Relaxed structures from a DFT study of interstitial Ni at the intrinsic stacking fault on (111) in Si (Fd-3m)

They can include metastable forms, forms that only their symmetry keeps from distorting, and reference structures, such as a clean host or a free molecule. Many lattices were held, and may come from another functional. Learned potentials proposed many of the starting structures, and made any amorphous part.

A periodic cell with the fault and a point defect at one site (1 Ni and 192 Si atoms), relaxed in r2SCAN:
193
Lattice="11.54 -6.6626 0 0 13.3252 0 0 0 25.1684" pbc="T T T"
Ni 3.147 1.816 1.046
Si 5.773 -3.32 2.334
Si 9.611 -3.33 2.339
Si 0.011 0.006 2.331
Si 3.846 -0.02 2.347
Si 7.711 0.01 2.328
Si 1.906 3.34 2.347
Si 5.793 3.344 2.345
Si 9.628 3.337 2.333
Si 0.011 6.66 2.334
Si 3.864 6.672 2.328
Si 7.704 6.67 2.333
Si 1.922 9.989 2.339
Si 7.691 -4.438 3.121
Si 11.532 -4.438 3.125
Si 5.788 -1.094 3.109
Si 9.626 -1.109 3.119
Si 7.711 2.227 3.121
Si 1.947 5.558 3.109
Si 5.784 5.564 3.121
Si 9.628 5.559 3.117
Si 0.003 8.879 3.121
Si 3.853 8.891 3.119
Si 1.923 12.206 3.126
Si 3.885 2.243 3.172
Si 11.532 -4.441 5.478
Si 5.774 -1.109 5.467
Si 9.618 -1.11 5.474
Si 3.833 2.213 5.506
Si 7.694 2.222 5.476
Si 11.539 2.22 5.476
Si 1.927 5.554 5.467
Si 5.771 5.552 5.476
Si 9.618 5.553 5.474
Si 3.847 8.884 5.474
Si 7.691 8.883 5.476
Si 1.92 12.207 5.478
Si 3.851 -2.219 6.256
Si 7.694 -2.221 6.258
Si 1.907 1.101 6.265
Si 5.772 1.108 6.262
Si 9.616 1.11 6.261
Si 0.003 4.444 6.256
Si 3.845 4.445 6.262
Si 7.696 4.443 6.259
Si 11.537 4.439 6.263
Si 1.924 7.774 6.258
Si 5.769 7.773 6.261
Si 9.613 7.772 6.263
Si 9.616 -5.551 8.615
Si 3.85 -2.219 8.611
Si 7.696 -2.219 8.612
Si 1.923 1.11 8.617
Si 5.774 1.112 8.615
Si 9.618 1.111 8.614
Si 0.003 4.444 8.61
Si 3.849 4.445 8.615
Si 7.696 4.443 8.613
Si 1.925 7.775 8.612
Si 5.771 7.774 8.614
Si 0 11.104 8.615
Si 5.773 -3.33 9.401
Si 9.62 -3.329 9.4
Si 0 0 9.404
Si 3.849 0.001 9.401
Si 7.696 0 9.403
Si 1.925 3.333 9.401
Si 5.773 3.333 9.402
Si 9.618 3.332 9.403
Si 0.003 6.665 9.401
Si 3.848 6.665 9.403
Si 7.694 6.664 9.403
Si 1.926 9.996 9.4
Si 5.774 -3.329 11.773
Si 9.621 -3.328 11.772
Si 0.003 0.002 11.774
Si 3.85 0.002 11.773
Si 7.697 0.002 11.775
Si 1.927 3.334 11.773
Si 5.774 3.334 11.773
Si 9.62 3.333 11.774
Si 0.003 6.665 11.773
Si 3.85 6.665 11.775
Si 7.696 6.665 11.774
Si 1.928 9.996 11.772
Si 9.62 -5.549 12.564
Si 3.85 -2.219 12.565
Si 7.697 -2.219 12.565
Si 1.926 1.113 12.565
Si 5.773 1.113 12.565
Si 9.62 1.112 12.566
Si 0.004 4.444 12.565
Si 3.85 4.444 12.565
Si 7.697 4.444 12.565
Si 1.926 7.776 12.565
Si 5.773 7.775 12.566
Si 0.004 11.106 12.564
Si 9.622 -5.548 14.935
Si 3.851 -2.218 14.937
Si 7.698 -2.218 14.937
Si 1.927 1.113 14.937
Si 5.774 1.113 14.937
Si 9.621 1.113 14.937
Si 0.005 4.445 14.936
Si 3.851 4.444 14.937
Si 7.698 4.445 14.936
Si 1.927 7.776 14.937
Si 5.774 7.776 14.937
Si 0.005 11.107 14.935
Si 5.774 -3.328 15.725
Si 9.622 -3.328 15.725
Si 0.004 0.003 15.725
Si 3.851 0.003 15.726
Si 7.697 0.003 15.725
Si 1.928 3.334 15.725
Si 5.775 3.335 15.724
Si 9.623 3.335 15.723
Si 0.004 6.666 15.725
Si 3.851 6.665 15.725
Si 7.699 6.667 15.723
Si 1.928 9.997 15.725
Si 5.775 -3.329 18.078
Si 9.622 -3.328 18.078
Si 0.004 0.002 18.079
Si 3.85 0.003 18.079
Si 7.696 0.003 18.078
Si 1.927 3.333 18.079
Si 5.776 3.335 18.077
Si 9.623 3.335 18.076
Si 0.004 6.666 18.078
Si 3.85 6.664 18.078
Si 7.7 6.667 18.076
Si 1.928 9.998 18.078
Si 7.699 -4.438 18.862
Si 1.927 -1.107 18.864
Si 5.773 -1.109 18.863
Si 9.62 -1.107 18.861
Si 0.004 2.223 18.864
Si 3.853 2.225 18.86
Si 7.701 2.225 18.858
Si 1.926 5.554 18.863
Si 5.777 5.557 18.858
Si 9.621 5.555 18.863
Si 0.006 8.887 18.862
Si 3.851 8.885 18.861
Si 7.703 -4.437 21.216
Si 1.929 -1.101 21.22
Si 5.774 -1.11 21.219
Si 9.621 -1.105 21.216
Si 0.011 2.221 21.22
Si 3.863 2.231 21.215
Si 7.705 2.226 21.212
Si 1.926 5.556 21.219
Si 5.781 5.56 21.212
Si 9.621 5.554 21.219
Si 0.008 8.889 21.216
Si 3.854 8.884 21.216
Si 9.624 -5.55 22.003
Si 3.848 -2.221 22.001
Si 7.699 -2.217 22.002
Si 1.945 1.123 22.003
Si 5.785 1.115 21.993
Si 9.626 1.116 22.001
Si 0.001 4.442 22.001
Si 7.697 4.444 22.005
Si 3.858 4.453 21.993
Si 1.929 7.776 22.002
Si 5.78 7.779 22.001
Si 0.006 11.11 22.003
Si 1.905 1.099 24.348
Si 5.792 1.102 24.345
Si 3.851 4.465 24.345
Si 7.69 -2.218 24.358
Si 11.503 -2.219 24.356
Si 9.626 1.114 24.356
Si 7.684 4.436 24.362
Si 11.53 4.44 24.358
Si 1.924 7.769 24.358
Si 5.778 7.779 24.356
Si 9.61 7.765 24.358
Si 3.83 11.07 24.356
Si 5.771 -3.33 25.147
Si 3.885 -0.046 25.106
Si 7.711 0.001 25.142
Si 9.611 3.33 25.146
Si 1.904 3.386 25.106
Si 0.002 6.662 25.147
Si 3.857 6.677 25.142
Si 7.69 6.658 25.146
Si 11.531 6.657 25.143
Si 9.599 -3.344 25.153
Si 5.755 3.322 25.151
Si 1.904 9.985 25.153

A periodic cell with the fault and a point defect at one site (1 Ni and 192 Si atoms), relaxed in r2SCAN:
193
Lattice="11.54 -6.6626 0 0 13.3252 0 0 0 25.1684" pbc="T T T"
Ni 2.634 1.522 1.26
Si 5.771 -3.328 2.332
Si 9.602 -3.331 2.337
Si 0.02 0.012 2.327
Si 7.714 0.014 2.326
Si 5.782 3.339 2.336
Si 9.623 3.338 2.332
Si 0.003 6.663 2.332
Si 3.869 6.674 2.326
Si 7.703 6.666 2.332
Si 1.916 9.982 2.337
Si 3.87 -0.052 2.371
Si 1.889 3.379 2.371
Si 11.522 -4.431 3.134
Si 5.81 -1.11 3.122
Si 9.623 -1.111 3.121
Si 3.87 2.235 3.132
Si 7.704 2.231 3.12
Si 11.535 2.217 3.123
Si 1.943 5.588 3.122
Si 5.784 5.557 3.12
Si 9.63 5.56 3.115
Si 3.849 8.891 3.121
Si 7.687 8.882 3.123
Si 1.923 12.195 3.134
Si 11.527 -4.444 5.486
Si 5.772 -1.109 5.478
Si 9.614 -1.112 5.476
Si 3.828 2.211 5.477
Si 7.689 2.221 5.475
Si 11.534 2.218 5.478
Si 5.768 5.549 5.475
Si 1.925 5.554 5.478
Si 9.616 5.552 5.473
Si 3.844 8.883 5.476
Si 7.687 8.881 5.478
Si 1.915 12.206 5.486
Si 3.847 -2.221 6.259
Si 7.692 -2.224 6.263
Si 1.91 1.103 6.263
Si 5.763 1.113 6.258
Si 9.611 1.108 6.261
Si -0.001 4.443 6.259
Si 3.845 4.435 6.258
Si 7.693 4.442 6.259
Si 11.532 4.436 6.266
Si 1.92 7.775 6.263
Si 5.765 7.77 6.261
Si 9.608 7.77 6.266
Si 3.847 -2.22 8.614
Si 7.693 -2.222 8.616
Si 1.92 1.109 8.616
Si 5.769 1.111 8.612
Si 9.614 1.11 8.615
Si 0 4.443 8.614
Si 3.847 4.441 8.612
Si 7.693 4.442 8.613
Si 11.537 4.44 8.618
Si 1.922 7.774 8.616
Si 5.768 7.772 8.615
Si 9.613 7.772 8.618
Si 5.77 -3.332 9.403
Si 9.617 -3.331 9.403
Si 3.846 0.001 9.402
Si 7.692 0 9.403
Si 1.923 3.331 9.402
Si 5.77 3.332 9.402
Si 9.614 3.33 9.405
Si -0.001 6.663 9.403
Si 3.845 6.662 9.403
Si 7.69 6.662 9.405
Si 11.537 6.662 9.405
Si 1.923 9.995 9.403
Si 5.771 -3.331 11.774
Si 9.618 -3.33 11.774
Si 0 0 11.775
Si 3.847 0.001 11.774
Si 7.694 0 11.774
Si 1.924 3.332 11.774
Si 5.771 3.332 11.774
Si 9.617 3.331 11.776
Si 0 6.663 11.774
Si 3.847 6.663 11.774
Si 7.693 6.663 11.776
Si 1.925 9.995 11.774
Si 9.617 -5.551 12.566
Si 3.848 -2.22 12.566
Si 7.694 -2.22 12.566
Si 1.924 1.111 12.566
Si 5.771 1.111 12.566
Si 9.617 1.11 12.567
Si 0.001 4.443 12.566
Si 3.847 4.442 12.566
Si 7.694 4.442 12.566
Si 1.924 7.773 12.566
Si 5.77 7.773 12.567
Si 0.001 11.104 12.566
Si 9.619 -5.55 14.937
Si 3.849 -2.219 14.938
Si 7.695 -2.22 14.937
Si 1.925 1.112 14.938
Si 5.772 1.112 14.938
Si 9.618 1.111 14.938
Si 0.002 4.443 14.938
Si 3.849 4.443 14.938
Si 7.696 4.443 14.937
Si 1.925 7.774 14.937
Si 5.771 7.774 14.938
Si 0.003 11.106 14.937
Si 5.772 -3.33 15.726
Si 9.619 -3.329 15.725
Si 0.002 0.001 15.726
Si 3.849 0.001 15.726
Si 7.695 0.001 15.727
Si 1.926 3.333 15.727
Si 5.773 3.333 15.724
Si 9.62 3.333 15.725
Si 0.002 6.664 15.726
Si 3.848 6.664 15.727
Si 7.696 6.665 15.724
Si 1.926 9.995 15.725
Si 5.772 -3.33 18.08
Si 9.618 -3.329 18.078
Si 0.002 0.001 18.079
Si 3.849 0.001 18.08
Si 7.695 0.001 18.081
Si 1.926 3.333 18.08
Si 5.775 3.334 18.077
Si 9.621 3.333 18.077
Si 0.002 6.664 18.08
Si 3.848 6.664 18.081
Si 7.697 6.665 18.077
Si 1.926 9.994 18.078
Si 7.696 -4.44 18.862
Si 1.926 -1.11 18.861
Si 5.772 -1.11 18.866
Si 9.619 -1.109 18.865
Si 0.001 2.223 18.861
Si 3.852 2.224 18.86
Si 7.698 2.223 18.861
Si 1.925 5.554 18.866
Si 5.774 5.555 18.861
Si 9.619 5.553 18.863
Si 0.004 8.885 18.862
Si 3.849 8.885 18.865
Si 7.698 -4.438 21.217
Si 1.929 -1.11 21.217
Si 5.771 -1.11 21.222
Si 9.621 -1.108 21.22
Si 0.002 2.226 21.217
Si 3.868 2.233 21.213
Si 7.702 2.225 21.215
Si 1.924 5.553 21.222
Si 5.777 5.558 21.215
Si 9.619 5.554 21.219
Si 0.006 8.886 21.217
Si 3.851 8.886 21.22
Si 9.62 -5.551 22.003
Si 3.847 -2.22 22.012
Si 7.697 -2.218 22.005
Si 1.942 1.121 21.972
Si 5.783 1.113 22.001
Si 9.623 1.114 22.002
Si 0.001 4.442 22.012
Si 7.696 4.443 22.005
Si 3.855 4.453 22.001
Si 1.927 7.775 22.005
Si 5.776 7.778 22.002
Si 0.003 11.107 22.003
Si 1.889 1.091 24.305
Si 7.688 -2.22 24.36
Si 11.525 -2.235 24.37
Si 5.782 1.11 24.353
Si 9.623 1.108 24.357
Si 7.686 4.438 24.361
Si 11.529 4.432 24.358
Si 3.852 4.454 24.353
Si 1.921 7.768 24.36
Si 5.771 7.781 24.357
Si 9.602 7.769 24.358
Si 3.827 11.099 24.37
Si 5.762 -3.326 25.145
Si 3.869 -0.008 25.129
Si 7.703 0.001 25.139
Si 5.763 3.328 25.148
Si 9.609 3.326 25.145
Si 1.927 3.355 25.13
Si 0.001 6.654 25.145
Si 3.852 6.671 25.139
Si 7.685 6.659 25.145
Si 11.522 6.652 25.133
Si 9.603 -3.34 25.151
Si 1.909 9.987 25.151
